Relaxed structures: R-3m NaN3(01-12) on C2/c LuNbO4(010)

4 cells of NaN3(01-12) on 3 of LuNbO4(010), with [2-1-10] along [100]; the film is strained by +2.2% and −2.6% in the plane and −0.1% along its normal. The learned potential PET-MAD placed the film on the substrate, for up to three pairs of terminations. DFT then relaxed up to 6 Å on each side of the interface, with the rest of the substrate held and the rest of the film rigid, and the same atoms of each slab alone.

The interface (24 Lu, 84 N, 28 Na, 24 Nb and 96 O atoms), relaxed in r2SCAN+rVV10:
256
Lattice="-4.6729 5.1506 0 -10.3839 -5.1506 0 0 0 53.76" pbc="T T F"
O -10.253 -1.094 6.716
O -5.234 -1.094 6.716
O -12.328 1.109 6.712
O -7.309 1.109 6.712
O -2.29 1.109 6.712
O -4.888 4.057 6.716
Lu -8.96 -2.572 7.712
Nb -11.295 0.005 7.744
Nb -6.276 0.005 7.744
Nb -1.257 0.005 7.744
Lu -8.614 2.579 7.712
Lu -3.595 2.579 7.712
O -10.415 -3.905 8.588
O -12.513 -1.245 8.582
O -7.494 -1.245 8.582
O -10.069 1.246 8.588
O -5.05 1.246 8.588
O -7.148 3.906 8.582
O -7.959 -3.845 9.384
O -9.95 -1.306 9.388
O -4.931 -1.305 9.388
O -7.613 1.306 9.384
O -2.594 1.306 9.384
O -4.585 3.845 9.388
Nb -13.802 0.001 10.164
Nb -8.783 0.001 10.164
Nb -3.764 0.001 10.164
Lu -11.465 -2.574 10.399
Lu -6.446 -2.574 10.399
Lu -6.1 2.576 10.399
O -10.337 -4.286 11.278
O -12.593 -0.865 11.276
O -7.574 -0.865 11.276
O -2.555 -0.865 11.276
O -9.991 0.864 11.278
O -4.973 0.864 11.278
O -7.745 -3.443 12.12
O -10.167 -1.707 12.12
O -5.149 -1.707 12.12
O -7.399 1.707 12.12
O -2.38 1.707 12.12
O -4.803 3.443 12.12
Lu -11.293 0 13.031
Lu -6.274 0 13.031
Lu -1.255 0 13.031
Nb -8.956 -2.575 13.228
Nb -8.61 2.575 13.228
Nb -3.591 2.575 13.228
O -10.103 -3.866 14.064
O -12.828 -1.284 14.064
O -7.809 -1.284 14.064
O -2.79 -1.284 14.064
O -9.757 1.284 14.064
O -4.738 1.284 14.064
O -10.319 -1.284 14.746
O -5.3 -1.284 14.746
O -12.266 1.284 14.746
O -7.247 1.284 14.746
O -2.229 1.284 14.746
O -4.954 3.866 14.746
Nb -11.466 -2.575 15.582
Nb -6.447 -2.575 15.582
Nb -6.101 2.575 15.582
Lu -13.802 0 15.78
Lu -8.783 0 15.78
Lu -3.764 0 15.78
O -10.254 -3.443 16.69
O -12.677 -1.707 16.69
O -7.658 -1.707 16.69
O -9.908 1.707 16.69
O -4.889 1.707 16.69
O -7.312 3.443 16.69
O -10.081 -0.868 17.475
O -5.062 -0.868 17.475
O -12.504 0.868 17.475
O -7.485 0.868 17.475
O -2.466 0.868 17.475
O -4.716 4.283 17.475
Lu -8.956 -2.575 18.386
Lu -8.61 2.575 18.386
Lu -3.591 2.575 18.386
Nb -11.293 0 18.583
Nb -6.274 0 18.583
Nb -1.255 0 18.583
O -10.492 -3.859 19.419
O -12.44 -1.291 19.419
O -7.421 -1.291 19.419
O -10.146 1.291 19.419
O -5.127 1.291 19.419
O -7.074 3.86 19.419
O -7.982 -3.859 20.101
O -9.93 -1.291 20.101
O -4.911 -1.291 20.101
O -7.636 1.291 20.101
O -2.617 1.291 20.101
O -4.565 3.86 20.101
Nb -13.802 0 20.937
Nb -8.783 0 20.937
Nb -3.764 0 20.937
Lu -11.466 -2.575 21.135
Lu -6.447 -2.575 21.135
Lu -6.101 2.575 21.135
O -10.34 -4.283 22.045
O -12.591 -0.868 22.045
O -7.572 -0.868 22.045
O -2.553 -0.868 22.045
O -9.994 0.868 22.045
O -4.975 0.868 22.045
O -5.151 -1.711 22.838
O -2.374 1.712 22.829
O -4.8 3.454 22.819
O -7.737 -3.446 22.881
O -10.175 -1.696 22.881
O -7.391 1.694 22.857
Lu -6.27 0.001 23.744
Lu -1.253 -0.001 23.737
Lu -11.292 0.003 23.757
Nb -8.609 2.57 23.947
Nb -3.593 2.587 23.934
Nb -8.956 -2.568 23.971
O -2.756 -1.3 24.733
O -4.787 1.309 24.719
O -10.123 -3.855 24.773
O -12.767 -1.292 24.756
O -7.795 -1.271 24.774
O -9.79 1.279 24.761
O -5.219 -1.26 25.445
O -2.329 1.263 25.439
O -4.843 3.882 25.452
O -10.258 -1.316 25.618
O -12.326 1.312 25.587
O -7.32 1.312 25.591
Nb -11.52 -2.636 26.299
Nb -6.416 -2.518 26.296
Nb -6.054 2.618 26.306
Lu -3.78 -0.011 26.43
Lu -13.778 0.003 26.467
Lu -8.81 0.009 26.49
O -4.91 1.643 27.338
O -6.979 3.802 27.341
O -10.633 -3.813 27.387
O -12.666 -1.709 27.377
O -7.33 -1.378 27.386
O -9.941 1.711 27.367
N -13.093 0.57 28.79
N -4.54 -0.692 28.909
N -9.396 -0.446 28.884
N -7.766 -3.837 29.422
N -10.099 -1.231 29.424
Na -6.923 -0.635 29.529
N -3.792 0.026 29.467
Na -9.291 2.039 29.528
Na -10.959 -4.462 29.605
Na -13.268 -1.952 29.603
N -6.904 1.777 29.7
N -6.089 2.6 29.844
N -10.788 -1.989 29.976
N -3.035 0.752 29.985
N -5.268 3.431 29.991
N -7.113 -3.105 30.057
N -6.786 -0.488 32.028
N -9.131 2.091 32.045
N -10.728 -4.352 32.106
N -13.118 -1.764 32.128
Na -2.822 0.978 32.447
N -10.024 -3.515 32.52
Na -6.88 -2.875 32.469
N -12.377 -0.945 32.512
Na -9.217 -0.303 32.502
N -6.056 0.327 32.45
N -8.384 2.895 32.458
Na -5.164 3.56 32.456
N -9.313 -2.672 32.926
N -2.966 -1.446 32.87
N -11.631 -0.119 32.892
N -5.322 1.141 32.871
N -6.438 -2.633 34.854
N -8.775 -0.058 34.854
N -2.415 1.23 34.854
N -4.751 3.805 34.854
N -12.259 -2.996 35.345
Na -9.076 -2.354 35.342
N -5.899 -1.709 35.345
Na -2.716 -1.067 35.342
N -14.595 -0.421 35.345
Na -11.412 0.221 35.342
N -8.235 0.867 35.345
Na -5.052 1.509 35.342
N -9.382 -4.648 35.835
N -11.718 -2.073 35.835
N -5.358 -0.785 35.835
N -7.695 1.79 35.835
N -8.451 -2.156 37.703
N -2.091 -0.868 37.703
N -10.787 0.419 37.703
N -4.427 1.707 37.703
Na -11.088 -1.877 38.191
N -7.911 -1.232 38.193
Na -4.728 -0.59 38.191
N -1.551 0.056 38.193
Na -13.425 0.698 38.191
N -10.247 1.344 38.193
Na -7.064 1.986 38.191
N -3.887 2.631 38.193
N -7.371 -0.308 38.684
N -1.011 0.979 38.684
N -9.707 2.267 38.684
N -3.347 3.555 38.684
N -10.463 -1.679 40.552
N -4.103 -0.391 40.552
N -12.8 0.896 40.552
N -6.44 2.184 40.552
Na -10.764 -3.975 41.04
N -7.587 -3.33 41.042
Na -13.101 -1.4 41.04
N -9.924 -0.755 41.042
Na -6.741 -0.112 41.04
N -3.563 0.533 41.042
Na -9.077 2.463 41.04
N -5.9 3.108 41.042
N -7.047 -2.406 41.533
N -9.383 0.169 41.533
N -3.023 1.457 41.533
N -5.36 4.032 41.533
N -10.539 -3.596 43.495
N -12.876 -1.021 43.495
N -6.515 0.267 43.495
N -8.852 2.842 43.495
N -9.813 -2.757 43.875
Na -6.64 -2.108 43.94
N -3.453 -1.469 43.875
N -12.15 -0.182 43.875
Na -8.976 0.467 43.94
N -5.79 1.106 43.875
Na -2.616 1.755 43.94
Na -4.953 4.33 43.94
N -9.09 -1.92 44.251
N -2.73 -0.632 44.251
N -11.427 0.655 44.251
N -5.067 1.943 44.251
N -6.44 -1.87 46.474
N -8.776 0.705 46.474
N -2.416 1.993 46.474
N -4.753 4.568 46.474
N -12.022 -2.315 46.74
Na -8.859 -1.684 46.699
N -5.661 -1.027 46.74
Na -2.499 -0.397 46.699
N -14.358 0.261 46.74
Na -11.196 0.891 46.699
N -7.998 1.548 46.74
Na -4.836 2.179 46.699
N -8.917 -4.053 47
N -11.254 -1.478 47
N -4.894 -0.191 47
N -7.23 2.385 47

The strained slab of R-3m NaN3(01-12) alone (84 N and 28 Na atoms), relaxed in r2SCAN+rVV10:
112
Lattice="-4.6729 5.1506 0 -10.3839 -5.1506 0 0 0 30.72" pbc="T T F"
N -10.909 -2.215 6.579
N -4.558 -0.92 6.579
N -13.246 0.36 6.574
N -6.894 1.655 6.58
N -10.14 -1.374 6.825
N -3.78 -0.086 6.825
N -12.476 1.201 6.824
N -6.116 2.49 6.826
Na -6.947 -0.713 6.872
Na -0.58 0.569 6.87
Na -9.284 1.863 6.872
Na -2.916 3.144 6.87
N -7.026 -3.1 7.076
N -9.362 -0.524 7.074
N -2.994 0.756 7.073
N -5.33 3.332 7.073
N -10.747 -4.357 9.296
N -13.084 -1.782 9.297
N -6.728 -0.491 9.298
N -9.065 2.085 9.298
Na -6.836 -2.873 9.619
Na -9.172 -0.298 9.619
Na -2.808 0.986 9.618
Na -5.145 3.562 9.618
N -10.02 -3.519 9.668
N -12.357 -0.944 9.668
N -5.997 0.344 9.669
N -8.333 2.92 9.669
N -9.291 -2.677 10.04
N -2.926 -1.393 10.039
N -11.627 -0.102 10.04
N -5.262 1.182 10.039
N -6.425 -2.591 12.017
N -8.761 -0.016 12.017
N -2.401 1.272 12.017
N -4.737 3.847 12.017
N -12.245 -2.955 12.508
Na -9.062 -2.313 12.505
N -5.885 -1.667 12.508
Na -2.702 -1.025 12.505
N -14.581 -0.379 12.508
Na -11.399 0.263 12.505
N -8.221 0.908 12.508
Na -5.038 1.55 12.505
N -9.369 -4.607 12.998
N -11.705 -2.031 12.998
N -5.345 -0.744 12.998
N -7.681 1.832 12.998
N -8.437 -2.114 14.866
N -2.077 -0.827 14.866
N -10.774 0.461 14.866
N -4.414 1.749 14.866
Na -11.075 -1.836 15.354
N -7.897 -1.19 15.356
Na -4.715 -0.548 15.354
N -1.537 0.098 15.356
Na -13.411 0.74 15.354
N -10.234 1.385 15.356
Na -7.051 2.027 15.354
N -3.874 2.673 15.356
N -7.357 -0.267 15.847
N -0.997 1.021 15.847
N -9.694 2.309 15.847
N -3.334 3.596 15.847
N -10.45 -1.637 17.715
N -4.09 -0.35 17.715
N -12.786 0.938 17.715
N -6.426 2.226 17.715
Na -10.751 -3.934 18.203
N -7.574 -3.288 18.205
Na -13.087 -1.359 18.203
N -9.91 -0.713 18.205
Na -6.727 -0.071 18.203
N -3.55 0.575 18.205
Na -9.064 2.504 18.203
N -5.886 3.15 18.205
N -7.034 -2.365 18.696
N -9.37 0.21 18.696
N -3.01 1.498 18.696
N -5.346 4.073 18.696
N -10.525 -3.554 20.658
N -12.862 -0.979 20.658
N -6.502 0.308 20.658
N -8.838 2.884 20.658
N -9.8 -2.716 21.038
N -3.44 -1.428 21.038
N -12.136 -0.14 21.038
N -5.776 1.148 21.038
Na -6.626 -2.067 21.103
Na -8.963 0.508 21.103
Na -2.603 1.796 21.103
Na -4.939 4.372 21.103
N -9.077 -1.878 21.414
N -2.717 -0.591 21.414
N -11.413 0.697 21.414
N -5.053 1.985 21.414
N -6.426 -1.829 23.636
N -8.763 0.746 23.636
N -2.402 2.034 23.636
N -4.739 4.609 23.636
N -12.008 -2.273 23.903
Na -8.846 -1.643 23.862
N -5.648 -0.985 23.903
Na -2.486 -0.355 23.862
N -14.345 0.302 23.903
Na -11.182 0.932 23.862
N -7.984 1.59 23.903
Na -4.822 2.22 23.862
N -8.904 -4.012 24.163
N -11.24 -1.437 24.163
N -4.88 -0.149 24.163
N -7.216 2.426 24.163
